Relaxed crystal structures

LaCo2Ga (Pmma), relaxed in PBEsol:
{"group": "Pmma", "cell": {"a": 4.982, "b": 3.992, "c": 6.8}, "sites": [["La", "2e", 0.25, 0, 0.3099], ["Co", "2b", 0, 0.5, 0], ["Co", "2e", 0.25, 0, 0.9101], ["Ga", "2f", 0.25, 0.5, 0.6923]]}

TaCo2B (Pnma), relaxed in r2SCAN:
{"group": "Pnma", "cell": {"a": 5.827, "b": 6.32, "c": 4.574}, "sites": [["Ta", "4c", 0.0238, 0.25, 0.8856], ["Co", "8d", 0.1768, 0.054, 0.3788], ["B", "4c", 0.8881, 0.25, 0.3875]]}
